Relaxed structures from a DFT study of Mg substituting for Ni at the Σ3 (112)[1-10] symmetric tilt grain boundary in CsCl-type NiAl

They can include metastable forms and reference structures, such as a clean host or a free molecule. Learned potentials proposed many of the starting structures, and made any amorphous part.

A slab (Al88MgNi87), relaxed in r2SCAN with the first 24 atoms held:
176
Lattice="8.0999 4.9602 0 -8.0999 4.9602 0 0 0 37.57" pbc="T T F"
Al -3.037 2.486 18.064
Al 1.013 2.486 18.064
Ni -7.087 4.933 18.107
Ni -3.037 4.933 18.107
Ni 1.013 4.933 18.107
Ni 5.063 4.933 18.107
Al -3.037 7.446 18.064
Al 1.013 7.446 18.064
Al -1.012 0.849 19.371
Ni -5.062 3.335 19.375
Ni -1.012 3.335 19.375
Ni 3.038 3.335 19.375
Al -5.062 5.809 19.371
Al -1.012 5.809 19.371
Al 3.038 5.809 19.371
Ni -1.012 8.295 19.375
Ni -7.087 4.955 20.629
Ni -3.037 4.955 20.629
Ni 1.013 4.955 20.629
Ni 5.063 4.955 20.629
Al -3.037 2.508 20.678
Al 1.013 2.507 20.678
Al -3.037 7.468 20.678
Al 1.013 7.468 20.678
Mg -1.014 6.037 5.206
Al 5.087 4.073 6.449
Al -3.078 4.126 6.453
Al 1.05 4.126 6.453
Al 0.985 9.033 6.45
Ni 1.009 1.565 6.638
Ni 5.064 6.525 6.638
Ni -3.034 6.553 6.63
Ni 1.006 6.553 6.629
Al -1.013 2.489 7.478
Al 3.029 2.487 7.498
Al 3.044 7.447 7.499
Ni -5.079 4.984 7.621
Ni -1.014 4.973 7.645
Ni 3.051 4.984 7.621
Ni 7.085 4.997 7.627
Al -1.013 7.474 7.602
Al 1.01 0.814 8.83
Ni -3.03 3.303 8.775
Ni 1.004 3.303 8.774
Ni 5.046 3.297 8.798
Al -3.044 5.772 8.836
Al 1.018 5.772 8.836
Al 5.063 5.774 8.83
Ni 1.028 8.257 8.798
Ni -1.012 1.683 9.934
Al -5.054 4.146 9.937
Al -1.012 4.14 9.948
Al 3.029 4.147 9.937
Al -1.013 9.107 9.947
Ni -5.068 6.643 9.953
Ni -1.012 6.633 9.977
Ni 3.043 6.642 9.953
Al -3.035 2.476 11.125
Al 1.01 2.476 11.125
Ni -7.082 4.944 11.136
Ni -3.034 4.947 11.142
Ni 1.01 4.947 11.142
Ni 5.058 4.943 11.136
Al -3.039 7.436 11.134
Al 1.015 7.436 11.134
Al -1.012 0.828 12.286
Ni -5.057 3.302 12.277
Ni -1.013 3.296 12.277
Ni 3.033 3.302 12.276
Al -5.062 5.789 12.293
Al -1.012 5.786 12.306
Al 3.038 5.789 12.293
Ni -1.012 8.262 12.289
Ni 1.012 1.666 13.476
Al -3.035 4.141 13.465
Al 1.011 4.141 13.465
Al 5.061 4.142 13.463
Ni -3.039 6.627 13.48
Ni 1.015 6.628 13.481
Ni 5.064 6.627 13.476
Al 1.016 9.102 13.463
Al -1.012 2.483 14.643
Al 3.036 2.485 14.643
Ni -5.061 4.97 14.628
Ni -1.012 4.968 14.637
Ni 3.038 4.97 14.628
Ni 7.088 4.967 14.623
Al -1.012 7.444 14.648
Al 3.041 7.445 14.643
Al 1.013 0.831 15.804
Ni -3.035 3.327 15.791
Ni 1.012 3.328 15.791
Ni 5.061 3.327 15.788
Al -3.038 5.792 15.806
Al 1.014 5.792 15.806
Al 5.063 5.791 15.804
Ni 1.016 8.287 15.788
Ni -1.012 1.651 17.016
Al -5.062 4.142 16.985
Al -1.012 4.141 16.987
Al 3.038 4.142 16.985
Ni -5.063 6.613 17.018
Ni -1.012 6.611 17.018
Ni 3.038 6.613 17.018
Al -1.012 9.102 16.983
Ni -1.012 1.67 21.729
Ni -5.06 6.626 21.721
Ni -1.012 6.631 21.722
Ni 3.036 6.626 21.721
Al -5.061 4.158 21.756
Al -1.012 4.161 21.762
Al 3.037 4.158 21.756
Al -1.012 9.121 21.755
Al 1.015 0.849 22.93
Al -3.034 5.809 22.935
Al 1.01 5.809 22.934
Al 5.061 5.81 22.93
Ni -3.036 3.346 22.962
Ni 1.013 3.346 22.962
Ni 5.064 3.346 22.952
Ni 1.012 8.306 22.952
Al -1.012 2.511 24.104
Al 3.044 2.498 24.084
Ni -5.058 4.983 24.106
Ni -1.012 4.995 24.119
Ni 3.035 4.984 24.106
Ni 7.088 4.996 24.102
Al -1.012 7.465 24.09
Al 3.033 7.458 24.084
Ni 1.022 1.69 25.261
Al -3.033 4.168 25.297
Al 1.009 4.168 25.297
Al 5.066 4.167 25.279
Ni -3.03 6.646 25.274
Ni 1.006 6.645 25.274
Ni 5.054 6.651 25.26
Al 1.011 9.127 25.278
Al -1.012 0.859 26.423
Ni -5.07 3.299 26.417
Ni 3.046 3.299 26.417
Al -5.053 5.796 26.43
Al 3.029 5.795 26.43
Ni -1.012 8.282 26.433
Ni -1.012 3.335 26.471
Al -1.012 5.813 26.459
Al -3.041 2.513 27.618
Al 1.017 2.513 27.619
Ni -7.088 5.01 27.606
Ni 5.064 5.01 27.606
Al -3.028 7.476 27.632
Al 1.003 7.476 27.632
Ni -3.025 5.011 27.654
Ni 1.002 5.011 27.654
Ni -1.012 1.693 28.748
Al -5.078 4.129 28.715
Al 3.053 4.129 28.715
Ni -5.053 6.609 28.747
Ni 3.029 6.61 28.747
Al -1.012 9.137 28.72
Al -1.012 4.183 28.849
Ni -1.012 6.645 28.817
Ni -3.067 3.314 29.925
Ni 1.041 3.314 29.926
Ni 5.063 3.328 29.98
Ni 1.011 8.288 29.981
Al 1.035 0.835 30.051
Al -3.002 5.775 30.063
Al 0.977 5.775 30.063
Al 5.04 5.795 30.051
Ni -5.029 4.88 30.901
Ni 3.003 4.88 30.902
Ni 7.087 4.999 30.91
Al -1.014 2.514 31.008
Al -1.014 7.603 31.029
Al 3.046 2.445 31.064
Al 3.028 7.405 31.064

A slab (Al88MgNi87), relaxed in r2SCAN with the first 24 atoms held:
176
Lattice="8.0999 4.9602 0 -8.0999 4.9602 0 0 0 37.57" pbc="T T F"
Al -3.037 2.486 18.064
Al 1.013 2.486 18.064
Ni -7.087 4.933 18.107
Ni -3.037 4.933 18.107
Ni 1.013 4.933 18.107
Ni 5.063 4.933 18.107
Al -3.037 7.446 18.064
Al 1.013 7.446 18.064
Al -1.012 0.849 19.371
Ni -5.062 3.335 19.375
Ni -1.012 3.335 19.375
Ni 3.038 3.335 19.375
Al -5.062 5.809 19.371
Al -1.012 5.809 19.371
Al 3.038 5.809 19.371
Ni -1.012 8.295 19.375
Ni -7.087 4.955 20.629
Ni -3.037 4.955 20.629
Ni 1.013 4.955 20.629
Ni 5.063 4.955 20.629
Al -3.037 2.508 20.678
Al 1.013 2.507 20.678
Al -3.037 7.468 20.678
Al 1.013 7.468 20.678
Al -3.039 4.102 6.502
Al 1.011 4.102 6.502
Al 5.061 4.102 6.502
Al 1.011 9.062 6.502
Ni 1.011 1.573 6.65
Ni -3.039 6.533 6.65
Ni 1.011 6.533 6.65
Ni 5.061 6.533 6.65
Al -1.014 2.479 7.5
Al 3.037 2.478 7.5
Al -1.013 7.439 7.5
Al 3.036 7.439 7.5
Ni -5.064 4.98 7.603
Ni -1.014 4.981 7.603
Ni 3.036 4.981 7.603
Ni 7.086 4.981 7.603
Al 1.012 0.806 8.839
Ni -3.038 3.286 8.804
Ni 1.012 3.286 8.804
Ni 5.062 3.286 8.804
Al -3.038 5.766 8.839
Al 1.012 5.766 8.839
Al 5.062 5.766 8.839
Ni 1.012 8.246 8.804
Ni -1.012 1.681 9.945
Al -5.063 4.145 9.934
Al -1.013 4.145 9.934
Al 3.037 4.145 9.934
Ni -5.062 6.642 9.945
Ni -1.012 6.642 9.945
Ni 3.038 6.642 9.945
Al -1.013 9.105 9.934
Al -3.037 2.471 11.134
Al 1.012 2.471 11.134
Ni -7.087 4.942 11.143
Ni -3.037 4.942 11.143
Ni 1.013 4.942 11.143
Ni 5.063 4.942 11.143
Al -3.037 7.431 11.134
Al 1.013 7.431 11.134
Al -1.012 0.829 12.291
Ni -5.062 3.302 12.278
Ni -1.012 3.302 12.278
Ni 3.038 3.302 12.278
Al -5.062 5.789 12.291
Al -1.012 5.789 12.291
Al 3.038 5.789 12.291
Ni -1.012 8.262 12.278
Ni 1.013 1.665 13.48
Al -3.037 4.139 13.465
Al 1.013 4.139 13.465
Al 5.063 4.139 13.465
Ni -3.037 6.624 13.48
Ni 1.013 6.625 13.48
Ni 5.063 6.625 13.48
Al 1.013 9.099 13.465
Al -1.012 2.484 14.644
Al 3.038 2.483 14.644
Ni -5.062 4.967 14.627
Ni -1.012 4.968 14.628
Ni 3.038 4.967 14.627
Ni 7.088 4.967 14.627
Al -1.012 7.444 14.644
Al 3.038 7.444 14.644
Al 1.013 0.83 15.806
Ni -3.037 3.326 15.789
Ni 1.014 3.326 15.789
Ni 5.063 3.326 15.789
Al -3.037 5.79 15.806
Al 1.013 5.791 15.806
Al 5.063 5.79 15.806
Ni 1.014 8.287 15.789
Ni -1.012 1.651 17.017
Al -5.062 4.141 16.985
Al -1.012 4.141 16.985
Al 3.038 4.141 16.985
Ni -5.062 6.612 17.018
Ni -1.012 6.612 17.017
Ni 3.038 6.612 17.018
Al -1.012 9.101 16.985
Ni -1.012 1.671 21.729
Ni -5.062 6.626 21.724
Ni -1.012 6.63 21.719
Ni 3.039 6.626 21.724
Al -5.06 4.157 21.756
Al -1.012 4.158 21.76
Al 3.036 4.157 21.756
Al -1.012 9.123 21.761
Al 1.011 0.847 22.939
Al -3.035 5.805 22.929
Al 1.011 5.805 22.929
Al 5.065 5.807 22.939
Ni -3.032 3.342 22.959
Ni 1.009 3.342 22.959
Ni 5.06 3.345 22.954
Ni 1.017 8.305 22.954
Al -1.012 2.501 24.11
Al 3.035 2.497 24.089
Ni -5.053 4.982 24.103
Ni -1.012 4.987 24.111
Ni 3.03 4.982 24.103
Ni 7.089 4.983 24.125
Al -1.012 7.46 24.083
Al 3.041 7.457 24.089
Ni 1.018 1.681 25.286
Al -3.029 4.158 25.291
Al 1.005 4.158 25.291
Al 5.054 4.161 25.282
Ni -3.036 6.638 25.258
Ni 1.012 6.639 25.258
Ni 5.058 6.641 25.286
Al 1.022 9.121 25.282
Al -1.012 0.854 26.444
Ni -5.05 3.297 26.431
Ni 3.026 3.297 26.431
Al -5.048 5.791 26.433
Al -1.012 5.806 26.438
Al 3.024 5.791 26.432
Ni -1.012 8.273 26.415
Ni -1.012 3.326 26.483
Ni -7.072 5.011 27.614
Ni -3.013 4.999 27.635
Ni 0.99 4.999 27.634
Ni 5.049 5.011 27.613
Al -3.039 7.475 27.609
Al 1.014 7.475 27.61
Al -3.032 2.514 27.657
Al 1.008 2.514 27.658
Al -5.053 4.125 28.731
Al 3.028 4.125 28.73
Ni -5.051 6.608 28.75
Ni 3.028 6.609 28.75
Ni -1.012 6.651 28.749
Al -1.012 9.109 28.703
Ni -1.012 1.687 28.78
Al -1.012 4.168 28.849
Ni 5.066 3.334 29.933
Ni 1.006 8.294 29.935
Ni -3.016 3.347 30.013
Ni 0.989 3.347 30.014
Al -3.023 5.826 30.013
Al 0.999 5.825 30.013
Al 1.034 0.823 30.056
Al 5.041 5.782 30.054
Ni -5.022 4.9 30.91
Ni 2.997 4.9 30.909
Ni 7.087 4.865 30.882
Al -1.014 2.271 31.115
Al 3.051 2.466 31.064
Al 3.023 7.426 31.064
Al -1.014 7.475 31.124
Mg -1.013 4.816 31.858

A slab (Al88MgNi87), relaxed in r2SCAN with the first 24 atoms held:
176
Lattice="8.0999 4.9602 0 -8.0999 4.9602 0 0 0 37.57" pbc="T T F"
Al -3.037 2.486 18.064
Al 1.013 2.486 18.064
Ni -7.087 4.933 18.107
Ni -3.037 4.933 18.107
Ni 1.013 4.933 18.107
Ni 5.063 4.933 18.107
Al -3.037 7.446 18.064
Al 1.013 7.446 18.064
Al -1.012 0.849 19.371
Ni -5.062 3.335 19.375
Ni -1.012 3.335 19.375
Ni 3.038 3.335 19.375
Al -5.062 5.809 19.371
Al -1.012 5.809 19.371
Al 3.038 5.809 19.371
Ni -1.012 8.295 19.375
Ni -7.087 4.955 20.629
Ni -3.037 4.955 20.629
Ni 1.013 4.955 20.629
Ni 5.063 4.955 20.629
Al -3.037 2.508 20.678
Al 1.013 2.507 20.678
Al -3.037 7.468 20.678
Al 1.013 7.468 20.678
Mg 3.036 5.697 5.345
Al -3.055 4.12 6.486
Al 0.914 4.121 6.462
Al 5.159 4.122 6.461
Al 1.027 9.079 6.485
Ni 0.964 6.561 6.584
Ni 5.108 6.561 6.585
Ni 1.032 1.613 6.675
Ni -3.058 6.574 6.674
Al -1.013 2.498 7.544
Al 3.036 7.435 7.532
Al -1.014 7.458 7.543
Al 3.037 2.511 7.551
Ni -5.065 4.994 7.646
Ni -1.033 5.009 7.635
Ni 7.106 5.01 7.635
Ni -3.056 3.271 8.794
Ni 0.982 3.281 8.809
Ni 5.093 3.282 8.808
Al 1.052 5.753 8.784
Al 5.022 5.753 8.784
Ni 1.03 8.231 8.794
Al 1.016 0.802 8.852
Al -3.042 5.763 8.851
Al -1.025 4.143 9.942
Al 3.038 4.149 9.89
Al -1.001 9.103 9.943
Ni -1.021 1.675 9.953
Al -5.063 4.148 9.952
Ni -5.062 6.649 9.961
Ni -1.004 6.635 9.952
Ni 3.037 6.648 9.975
Al -3.037 2.472 11.134
Al 1.006 2.472 11.137
Ni 1.02 4.948 11.096
Ni 5.056 4.948 11.096
Al -3.031 7.432 11.136
Al 1.012 7.432 11.134
Ni -7.084 4.941 11.156
Ni -3.041 4.941 11.155
Al -1.02 0.822 12.291
Ni -5.063 3.293 12.288
Ni -1.015 3.297 12.282
Ni 3.038 3.296 12.262
Al -5.062 5.788 12.299
Al -1.004 5.783 12.29
Al 3.038 5.777 12.293
Ni -1.01 8.257 12.282
Al 1.016 4.139 13.45
Al 5.06 4.139 13.449
Ni 1.007 1.662 13.483
Al -3.035 4.136 13.47
Ni -3.031 6.623 13.483
Ni 1.018 6.621 13.479
Ni 5.057 6.621 13.479
Al 1.011 9.097 13.47
Al -1.014 2.483 14.644
Al 3.038 2.483 14.637
Ni -5.062 4.963 14.627
Ni -1.007 4.966 14.623
Ni 3.038 4.963 14.627
Ni 7.084 4.966 14.624
Al -1.01 7.442 14.644
Al 3.038 7.44 14.649
Al 1.011 0.83 15.806
Ni -3.036 3.327 15.794
Ni 1.015 3.326 15.785
Ni 5.062 3.326 15.784
Al -3.036 5.79 15.806
Al 1.013 5.789 15.805
Al 5.062 5.789 15.805
Ni 1.013 8.287 15.793
Ni -1.013 1.651 17.017
Al -5.062 4.142 16.985
Al -1.011 4.141 16.983
Al 3.038 4.14 16.984
Ni -5.062 6.612 17.015
Ni -1.012 6.611 17.017
Ni 3.038 6.612 17.019
Al -1.013 9.101 16.983
Ni -1.012 1.668 21.723
Ni -5.062 6.629 21.723
Ni -1.012 6.629 21.723
Ni 3.038 6.629 21.723
Al -5.062 4.16 21.757
Al -1.012 4.16 21.757
Al 3.038 4.16 21.757
Al -1.012 9.12 21.757
Al 1.013 0.85 22.933
Al -3.037 5.81 22.933
Al 1.013 5.81 22.933
Al 5.063 5.81 22.933
Ni -3.036 3.346 22.957
Ni 1.013 3.346 22.957
Ni 5.063 3.346 22.957
Ni 1.013 8.306 22.957
Al -1.012 2.503 24.09
Al 3.038 2.503 24.09
Ni -5.061 4.99 24.106
Ni -1.012 4.99 24.106
Ni 3.038 4.99 24.106
Ni 7.089 4.99 24.106
Al -1.012 7.463 24.09
Al 3.038 7.463 24.09
Ni 1.013 1.689 25.272
Al -3.037 4.168 25.287
Al 1.013 4.168 25.287
Al 5.063 4.168 25.287
Ni -3.037 6.649 25.272
Ni 1.013 6.649 25.272
Ni 5.063 6.649 25.272
Al 1.013 9.129 25.287
Al -1.012 0.848 26.434
Ni -5.062 3.314 26.431
Ni -1.012 3.314 26.431
Ni 3.038 3.314 26.431
Al -5.062 5.808 26.434
Al -1.012 5.809 26.434
Al 3.038 5.809 26.434
Ni -1.012 8.274 26.431
Al -3.037 2.521 27.634
Al 1.013 2.521 27.634
Ni -7.087 5.018 27.626
Ni -3.037 5.018 27.626
Ni 1.013 5.018 27.626
Ni 5.063 5.018 27.626
Al -3.037 7.481 27.634
Al 1.013 7.481 27.634
Al -5.063 4.144 28.73
Al -1.012 4.144 28.73
Al 3.038 4.144 28.73
Al -1.013 9.104 28.73
Ni -1.012 1.665 28.764
Ni -5.062 6.625 28.764
Ni -1.012 6.625 28.764
Ni 3.038 6.625 28.764
Ni -3.038 3.358 29.967
Ni 1.011 3.358 29.967
Ni 5.061 3.358 29.967
Ni 1.011 8.318 29.967
Al 1.012 0.857 30.068
Al -3.038 5.817 30.068
Al 1.012 5.817 30.068
Al 5.062 5.817 30.068
Ni -5.063 4.913 30.918
Ni -1.013 4.913 30.918
Ni 3.037 4.913 30.918
Ni 7.087 4.913 30.918
Al -1.013 2.482 31.067
Al 3.037 2.482 31.067
Al -1.013 7.442 31.067
Al 3.037 7.442 31.067
